Relaxed surfaces of Zn3Ni4Te (P4/nmm)

Miller indices refer to the conventional cell with roughly a = 3.8 Å, c = 15.9 Å. A slab's termination, or an adsorbate's site, needn't be the most stable one. Unless it was free, the lattice is the bulk crystal's, which may come from another functional.

A (001) slab (16 Ni, 4 Te and 12 Zn atoms), relaxed in r2SCAN:
32
Lattice="3.7735 0 0 0 3.7735 0 0 0 43.3223" pbc="T T F"
Te 1.887 0 7.14
Ni 0 0 8.771
Ni 1.887 1.887 8.771
Zn 1.887 0 10.441
Zn 0 1.887 10.401
Ni 0 0 12.028
Ni 1.887 1.887 12.028
Zn 1.887 0 13.652
Zn 0 1.887 13.661
Ni 0 0 15.285
Ni 1.887 1.887 15.285
Zn 1.887 0 16.915
Zn 0 1.887 16.873
Ni 0 0 18.542
Ni 1.887 1.887 18.542
Te 0 1.887 20.176
Te 1.887 0 23.147
Ni 0 0 24.78
Ni 1.887 1.887 24.78
Zn 1.887 0 26.45
Zn 0 1.887 26.408
Ni 0 0 28.038
Ni 1.887 1.887 28.038
Zn 1.887 0 29.661
Zn 0 1.887 29.67
Ni 0 0 31.294
Ni 1.887 1.887 31.294
Zn 1.887 0 32.921
Zn 0 1.887 32.881
Ni 0 0 34.551
Ni 1.887 1.887 34.551
Te 0 1.887 36.183
